Relaxed structures: P42/nmc Nb4O5(101) on P63mc PbI2(0001) [4H polytype]

2 cells of Nb4O5(101) on 6 of PbI2(0001), with [10-1] along [1-100]; the film is strained by +3.2% and −3.4% in the plane and +0.2% along its normal. The learned potential PET-MAD placed the film on the substrate, for up to three pairs of terminations. DFT then relaxed up to 6 Å on each side of the interface, with the rest of the substrate held and the rest of the film rigid, and the same atoms of each slab alone.

The interface (48 I, 48 Nb, 60 O and 24 Pb atoms), relaxed in r2SCAN+rVV10:
180
Lattice="0 7.915 0 -13.7091 0 0 0 0 51.84" pbc="T T F"
I -9.142 2.634 6.668
I -4.572 2.634 6.668
I -0.002 2.634 6.668
I -11.427 6.591 6.668
I -6.857 6.591 6.668
I -2.287 6.591 6.668
Pb -11.425 1.314 8.553
Pb -6.855 1.314 8.553
Pb -2.286 1.314 8.553
Pb -9.14 5.272 8.553
Pb -4.57 5.272 8.553
Pb -0.001 5.272 8.553
I -11.428 3.953 10.43
I -6.858 3.953 10.43
I -2.289 3.953 10.43
I -9.143 7.91 10.43
I -4.574 7.91 10.43
I -0.004 7.91 10.43
I -11.424 1.319 13.759
I -6.855 1.319 13.759
I -2.285 1.319 13.759
I -9.139 5.277 13.759
I -4.57 5.277 13.759
I 0 5.277 13.759
Pb -9.139 2.638 15.641
Pb -4.57 2.638 15.641
Pb 0 2.638 15.641
Pb -11.424 6.596 15.641
Pb -6.855 6.596 15.641
Pb -2.285 6.596 15.641
I -9.139 0 17.522
I -4.57 0 17.522
I 0 0 17.522
I -11.424 3.957 17.522
I -6.855 3.957 17.522
I -2.285 3.957 17.522
I -9.139 2.638 20.82
I -4.57 2.638 20.82
I 0 2.638 20.82
I -11.424 6.596 20.82
I -6.855 6.596 20.82
I -2.285 6.596 20.82
Pb -11.424 1.319 22.702
Pb -6.855 1.319 22.702
Pb -2.285 1.319 22.702
Pb -9.139 5.277 22.702
Pb -4.57 5.277 22.702
Pb 0 5.277 22.702
I -9.139 0 24.582
I -4.57 0 24.582
I 0 0 24.582
I -11.424 3.957 24.582
I -6.855 3.957 24.582
I -2.285 3.957 24.582
I -6.842 1.185 27.776
I -9.236 5.322 27.801
I -4.455 5.318 27.801
I -13.695 5.011 28.099
I -11.552 1.239 28.171
I -2.138 1.245 28.173
Pb -8.574 2.887 29.653
Pb -5.113 2.882 29.657
Pb -6.844 5.895 29.75
Pb -11.487 6.537 29.865
Pb -2.203 6.538 29.861
Pb -13.696 2.476 30.157
I -9.16 7.879 31.692
I -4.517 7.871 31.698
I -11.191 3.874 31.902
I -2.479 3.877 31.906
I -13.703 7.652 31.965
I -6.82 3.89 32.602
Nb -10.271 6.6 34.026
Nb -3.363 6.601 34.024
O -8.408 1.635 34.632
O -5.225 1.636 34.632
O -12.084 1.682 34.627
O -1.551 1.683 34.627
O -11.828 5.644 34.6
O -8.779 5.578 34.597
O -4.853 5.577 34.596
O -1.807 5.643 34.6
Nb -12.36 3.642 35.009
Nb -1.276 3.643 35.009
Nb -8.221 3.57 35.083
Nb -5.413 3.571 35.082
Nb -10.259 0.975 35.462
Nb -3.375 0.976 35.462
O -10.177 3.194 35.673
O -3.457 3.194 35.674
Nb -6.817 1.234 35.947
Nb -13.672 1.258 35.94
O -13.672 7.04 36.123
O -6.817 7.025 36.07
Nb -11.738 6.525 36.511
Nb -8.775 6.522 36.499
Nb -4.858 6.521 36.498
Nb -1.896 6.525 36.511
O -11.674 0.668 36.894
O -8.811 0.655 36.886
O -4.823 0.655 36.885
O -1.96 0.668 36.894
O -12.171 4.562 36.87
O -8.3 4.59 36.904
O -5.333 4.59 36.903
O -1.461 4.562 36.87
Nb -13.671 3.368 37.661
Nb -6.816 3.371 37.682
Nb -10.242 4.041 37.705
Nb -3.39 4.041 37.705
O -8.754 2.85 38.519
O -4.879 2.849 38.518
O -11.731 2.851 38.518
O -1.901 2.852 38.519
O -12.189 6.759 38.54
O -8.301 6.758 38.532
O -5.333 6.757 38.531
O -1.445 6.759 38.541
Nb -12.289 0.91 38.861
Nb -8.203 0.907 38.857
Nb -5.431 0.906 38.856
Nb -1.345 0.91 38.861
Nb -10.244 6.175 39.31
Nb -3.389 6.175 39.31
O -10.244 0.419 39.583
O -3.39 0.419 39.583
O -13.671 4.281 39.693
O -6.817 4.281 39.693
Nb -13.672 6.423 39.987
Nb -6.817 6.423 39.987
Nb -11.629 3.777 40.424
Nb -8.857 3.779 40.426
Nb -4.774 3.777 40.424
Nb -2.003 3.779 40.426
O -12.195 1.83 40.754
O -8.296 1.83 40.755
O -5.34 1.83 40.754
O -1.441 1.83 40.755
O -11.734 5.837 40.756
O -8.756 5.837 40.758
O -4.879 5.837 40.756
O -1.901 5.837 40.758
Nb -13.671 0.629 41.563
Nb -6.817 0.629 41.563
Nb -10.242 1.303 41.572
Nb -3.388 1.303 41.572
O -11.749 0.083 42.381
O -8.737 0.083 42.38
O -4.895 0.083 42.381
O -1.882 0.083 42.38
O -12.23 4.003 42.412
O -8.253 4 42.416
O -5.375 4.003 42.412
O -1.399 4 42.416
Nb -8.313 6.05 42.818
Nb -1.459 6.05 42.818
Nb -12.171 6.051 42.814
Nb -5.316 6.051 42.814
Nb -10.242 3.421 43.288
Nb -3.387 3.421 43.288
O -10.241 5.535 43.261
O -3.387 5.535 43.261
O -13.67 1.37 43.844
O -6.816 1.37 43.844
Nb -13.666 3.648 43.851
Nb -6.811 3.648 43.851
Nb -11.597 1.047 44.179
Nb -4.742 1.047 44.179
Nb -8.888 1.051 44.18
Nb -2.033 1.051 44.18
O -11.787 2.968 44.645
O -8.7 2.972 44.648
O -4.933 2.968 44.645
O -1.845 2.972 44.648
O -12.053 6.966 44.773
O -8.433 6.969 44.772
O -5.198 6.966 44.773
O -1.578 6.969 44.772
Nb -13.669 6.001 45.143
Nb -6.815 6.001 45.143

The strained slab of P42/nmc Nb4O5(101) alone (48 Nb and 60 O atoms), relaxed in r2SCAN+rVV10:
108
Lattice="0 7.915 0 -13.7091 0 0 0 0 25.6" pbc="T T F"
Nb -10.243 6.579 7.334
Nb -3.388 6.579 7.334
O -11.881 5.624 7.686
O -8.605 5.624 7.686
O -5.026 5.624 7.686
O -1.75 5.624 7.686
O -12.097 1.695 7.776
O -8.389 1.695 7.776
O -5.242 1.695 7.776
O -1.535 1.695 7.776
Nb -12.354 3.634 8.253
Nb -8.132 3.634 8.253
Nb -5.499 3.634 8.253
Nb -1.278 3.634 8.253
Nb -10.243 1.044 8.593
Nb -3.388 1.044 8.593
O -10.243 3.289 8.681
O -3.388 3.289 8.681
Nb -13.67 1.269 9.106
Nb -6.816 1.269 9.106
O -13.67 7.051 9.237
O -6.816 7.051 9.237
Nb -11.758 6.531 9.641
Nb -8.728 6.531 9.641
Nb -4.904 6.531 9.641
Nb -1.873 6.531 9.641
O -11.663 0.656 10.036
O -8.823 0.657 10.036
O -4.809 0.656 10.036
O -1.968 0.657 10.036
O -12.165 4.599 10.071
O -8.32 4.599 10.071
O -5.311 4.599 10.071
O -1.465 4.599 10.071
Nb -13.67 3.369 10.851
Nb -6.816 3.369 10.851
Nb -10.242 4.026 10.893
Nb -3.388 4.026 10.893
O -11.731 2.837 11.677
O -8.755 2.838 11.678
O -4.876 2.837 11.677
O -1.9 2.838 11.678
O -12.181 6.751 11.686
O -8.305 6.752 11.686
O -5.327 6.751 11.686
O -1.451 6.752 11.686
Nb -12.282 0.896 12.019
Nb -8.204 0.896 12.019
Nb -5.428 0.896 12.019
Nb -1.35 0.896 12.019
Nb -10.243 6.147 12.457
Nb -3.389 6.147 12.457
O -10.243 0.408 12.743
O -3.389 0.408 12.743
O -13.671 4.27 12.853
O -6.816 4.27 12.853
Nb -13.671 6.412 13.147
Nb -6.816 6.412 13.147
Nb -11.628 3.766 13.584
Nb -8.857 3.768 13.586
Nb -4.773 3.766 13.584
Nb -2.002 3.768 13.586
O -12.194 1.819 13.913
O -8.295 1.819 13.914
O -5.339 1.819 13.913
O -1.441 1.819 13.914
O -11.733 5.826 13.916
O -8.755 5.826 13.918
O -4.879 5.826 13.916
O -1.9 5.826 13.918
Nb -13.671 0.618 14.722
Nb -6.816 0.618 14.722
Nb -10.242 1.292 14.732
Nb -3.387 1.292 14.732
O -11.748 0.072 15.541
O -8.736 0.072 15.54
O -4.894 0.072 15.541
O -1.881 0.072 15.54
O -12.229 3.992 15.571
O -8.252 3.989 15.575
O -5.374 3.992 15.571
O -1.398 3.989 15.575
Nb -12.17 6.04 15.973
Nb -8.313 6.039 15.978
Nb -5.315 6.04 15.973
Nb -1.458 6.039 15.978
Nb -10.241 3.41 16.448
Nb -3.387 3.41 16.448
O -10.241 5.524 16.42
O -3.386 5.524 16.42
O -13.67 1.359 17.004
O -6.815 1.359 17.004
Nb -13.665 3.638 17.011
Nb -6.81 3.638 17.011
Nb -11.596 1.036 17.339
Nb -8.887 1.04 17.34
Nb -4.742 1.036 17.339
Nb -2.032 1.04 17.34
O -11.786 2.957 17.805
O -8.699 2.961 17.808
O -4.932 2.957 17.805
O -1.845 2.961 17.808
O -12.052 6.955 17.933
O -8.432 6.958 17.931
O -5.197 6.955 17.933
O -1.577 6.958 17.931
Nb -13.669 5.99 18.303
Nb -6.814 5.99 18.303

The interface (48 I, 48 Nb, 60 O and 24 Pb atoms), relaxed in r2SCAN+rVV10:
180
Lattice="0 7.915 0 -13.7091 0 0 0 0 53.76" pbc="T T F"
I -9.142 2.634 7.449
I -4.572 2.634 7.449
I -0.002 2.634 7.449
I -11.427 6.591 7.449
I -6.857 6.591 7.449
I -2.287 6.591 7.449
Pb -11.425 1.314 9.334
Pb -6.855 1.314 9.334
Pb -2.286 1.314 9.334
Pb -9.14 5.272 9.334
Pb -4.57 5.272 9.334
Pb -0.001 5.272 9.334
I -11.428 3.953 11.212
I -6.858 3.953 11.212
I -2.289 3.953 11.212
I -9.143 7.91 11.212
I -4.574 7.91 11.212
I -0.004 7.91 11.212
I -11.424 1.319 14.54
I -6.855 1.319 14.54
I -2.285 1.319 14.54
I -9.139 5.277 14.54
I -4.57 5.277 14.54
I 0 5.277 14.54
Pb -9.139 2.638 16.422
Pb -4.57 2.638 16.422
Pb 0 2.638 16.422
Pb -11.424 6.596 16.422
Pb -6.855 6.596 16.422
Pb -2.285 6.596 16.422
I -9.139 0 18.303
I -4.57 0 18.303
I 0 0 18.303
I -11.424 3.957 18.303
I -6.855 3.957 18.303
I -2.285 3.957 18.303
I -9.139 2.638 21.601
I -4.57 2.638 21.601
I 0 2.638 21.601
I -11.424 6.596 21.601
I -6.855 6.596 21.601
I -2.285 6.596 21.601
Pb -11.424 1.319 23.483
Pb -6.855 1.319 23.483
Pb -2.285 1.319 23.483
Pb -9.139 5.277 23.483
Pb -4.57 5.277 23.483
Pb 0 5.277 23.483
I -9.139 0 25.364
I -4.57 0 25.364
I 0 0 25.364
I -11.424 3.957 25.364
I -6.855 3.957 25.364
I -2.285 3.957 25.364
I -9.212 5.311 28.432
I -11.569 1.377 28.741
I -6.806 1.442 28.661
I -0.115 5.327 28.659
I -4.239 5.228 28.785
I -2.197 1.197 29.005
Pb -6.867 6.601 30.303
Pb -9.464 2.913 30.473
Pb -11.402 6.03 30.5
Pb -4.649 2.641 30.613
Pb -2.206 6.657 30.731
Pb -12.938 3.147 30.793
I -8.813 7.863 32.332
I -6.846 4.068 32.364
I -4.885 7.791 32.427
I -2.624 3.9 32.986
I -13.557 7.794 32.993
I -10.638 4.119 33.433
O -3.225 0.237 34.923
O -10.236 0.186 34.969
Nb -3.246 2.112 35.126
Nb -10.195 2.063 35.19
Nb -8.099 7.682 35.582
Nb -5.362 7.694 35.584
O -8.332 1.93 35.715
O -5.106 1.941 35.671
O -4.812 5.79 35.723
Nb -12.273 7.69 35.677
Nb -1.204 7.687 35.662
O -12.058 1.912 35.793
O -1.409 1.935 35.763
O -11.707 5.809 35.833
O -8.64 5.793 35.751
O -1.78 5.785 35.77
Nb -6.73 5.332 36.614
Nb -13.597 5.318 36.679
Nb -10.16 4.799 36.768
Nb -3.31 4.833 36.768
O -8.667 0.087 37.486
O -4.791 0.096 37.481
O -1.855 0.094 37.53
O -12.105 4.109 37.505
O -8.213 4.114 37.472
O -5.251 4.121 37.464
O -1.376 4.115 37.498
O -11.631 0.092 37.55
Nb -4.689 2.185 37.742
Nb -11.547 2.173 37.799
Nb -8.763 2.175 37.774
Nb -1.933 2.178 37.777
Nb -6.731 7.405 38.231
Nb -13.597 7.411 38.294
O -13.588 1.683 38.539
O -6.738 1.69 38.511
O -10.164 5.475 38.598
O -3.304 5.468 38.612
Nb -10.148 7.676 39.005
Nb -3.324 7.683 39.007
Nb -12.245 4.994 39.434
Nb -8.072 4.993 39.423
Nb -5.394 4.99 39.425
Nb -1.231 4.992 39.435
O -4.786 3.047 39.703
O -11.635 3.056 39.73
O -8.685 3.053 39.717
O -1.837 3.051 39.719
O -12.098 7.066 39.736
O -8.203 7.069 39.718
O -5.263 7.07 39.719
O -1.381 7.069 39.732
Nb -10.163 1.865 40.585
Nb -3.309 1.865 40.585
Nb -13.59 2.517 40.558
Nb -6.736 2.517 40.558
O -12.122 1.329 41.421
O -8.203 1.329 41.421
O -5.267 1.329 41.421
O -1.348 1.329 41.421
O -11.646 5.228 41.407
O -8.677 5.232 41.405
O -4.791 5.228 41.407
O -1.823 5.232 41.405
Nb -11.524 7.31 41.7
Nb -8.801 7.313 41.698
Nb -4.669 7.31 41.7
Nb -1.947 7.313 41.698
Nb -13.588 4.638 42.129
Nb -6.734 4.638 42.129
O -13.586 6.85 42.498
O -6.732 6.85 42.498
O -10.162 2.697 42.635
O -3.308 2.697 42.635
Nb -10.16 4.88 42.852
Nb -3.305 4.88 42.852
Nb -12.175 2.18 43.362
Nb -8.145 2.178 43.364
Nb -5.321 2.18 43.362
Nb -1.29 2.178 43.364
O -12.098 4.281 43.62
O -8.227 4.28 43.615
O -5.243 4.281 43.62
O -1.373 4.28 43.615
O -11.618 0.226 43.655
O -8.707 0.225 43.655
O -4.764 0.226 43.655
O -1.853 0.225 43.655
Nb -13.591 7.542 44.404
Nb -6.736 7.542 44.404
Nb -10.162 6.909 44.515
Nb -3.308 6.909 44.515
O -11.7 2.492 45.433
O -8.621 2.494 45.439
O -4.846 2.492 45.433
O -1.766 2.494 45.439
O -12.1 6.499 45.438
O -8.228 6.5 45.445
O -5.245 6.499 45.438
O -1.374 6.5 45.445
Nb -11.596 4.6 45.5
Nb -8.727 4.602 45.499
Nb -4.742 4.6 45.5
Nb -1.872 4.602 45.499
Nb -13.589 2.165 45.823
Nb -6.734 2.165 45.823
O -13.582 4.145 46.317
O -6.728 4.145 46.317

The strained slab of P42/nmc Nb4O5(101) alone (48 Nb and 60 O atoms), relaxed in r2SCAN+rVV10:
108
Lattice="0 7.915 0 -13.7091 0 0 0 0 25.6" pbc="T T F"
O -9.124 0.704 6.296
O -2.27 0.704 6.297
Nb -9.965 2.127 7.438
Nb -3.111 2.127 7.438
O -11.833 1.842 7.804
O -4.979 1.843 7.805
Nb -8.177 7.845 7.812
Nb -1.322 7.845 7.813
O -11.737 5.849 7.914
O -4.883 5.85 7.914
Nb -12.329 7.753 7.915
Nb -5.475 7.754 7.914
O -8.732 5.918 8.019
O -1.878 5.918 8.019
O -8.146 2.035 8.194
O -1.291 2.035 8.194
Nb -10.209 4.851 8.873
Nb -3.354 4.851 8.873
Nb -13.636 5.346 8.877
Nb -6.782 5.346 8.877
O -12.131 4.107 9.647
O -5.276 4.107 9.647
O -8.265 4.165 9.73
O -1.411 4.165 9.73
O -11.659 0.099 9.762
O -8.645 0.11 9.777
O -4.805 0.099 9.762
O -1.79 0.11 9.777
Nb -11.534 2.175 9.972
Nb -4.679 2.174 9.973
Nb -8.784 2.2 10.087
Nb -1.929 2.2 10.087
Nb -13.582 7.409 10.524
Nb -6.727 7.409 10.524
O -13.596 1.675 10.81
O -6.741 1.675 10.81
O -10.177 5.474 10.766
O -3.323 5.474 10.766
Nb -10.163 7.665 11.246
Nb -3.308 7.665 11.246
Nb -12.242 4.986 11.638
Nb -5.387 4.986 11.638
Nb -8.098 5.01 11.652
Nb -1.244 5.01 11.652
O -11.655 3.049 11.929
O -4.8 3.049 11.929
O -8.709 3.085 11.992
O -1.854 3.085 11.992
O -12.108 7.06 11.971
O -8.222 7.07 11.968
O -5.253 7.06 11.971
O -1.367 7.07 11.968
Nb -10.174 1.871 12.818
Nb -3.32 1.871 12.818
Nb -13.601 2.523 12.791
Nb -6.747 2.523 12.791
O -11.657 5.234 13.641
O -8.688 5.239 13.639
O -4.802 5.234 13.641
O -1.834 5.239 13.639
O -12.133 1.336 13.654
O -8.214 1.335 13.654
O -5.278 1.336 13.654
O -1.359 1.335 13.654
Nb -11.535 7.317 13.934
Nb -8.812 7.319 13.932
Nb -4.68 7.317 13.934
Nb -1.958 7.319 13.932
Nb -13.6 4.645 14.363
Nb -6.745 4.645 14.363
O -13.597 6.856 14.732
O -6.743 6.856 14.732
O -10.174 2.704 14.869
O -3.319 2.704 14.869
Nb -10.171 4.887 15.086
Nb -3.316 4.887 15.086
Nb -12.186 2.186 15.596
Nb -8.156 2.185 15.598
Nb -5.332 2.186 15.596
Nb -1.301 2.185 15.598
O -8.238 4.287 15.849
O -1.384 4.287 15.849
O -11.63 0.232 15.888
O -8.718 0.231 15.889
O -4.775 0.232 15.888
O -1.864 0.231 15.889
O -12.109 4.287 15.853
O -5.254 4.287 15.853
Nb -13.602 7.548 16.638
Nb -6.748 7.548 16.638
Nb -10.174 6.915 16.749
Nb -3.319 6.915 16.749
O -11.711 2.499 17.666
O -8.632 2.5 17.673
O -4.857 2.499 17.666
O -1.777 2.5 17.673
Nb -11.607 4.606 17.733
Nb -8.738 4.609 17.733
Nb -4.753 4.606 17.733
Nb -1.883 4.609 17.733
O -12.111 6.506 17.671
O -8.239 6.507 17.679
O -5.256 6.506 17.671
O -1.385 6.507 17.679
Nb -13.6 2.171 18.057
Nb -6.745 2.171 18.057
O -13.593 4.151 18.55
O -6.739 4.151 18.55
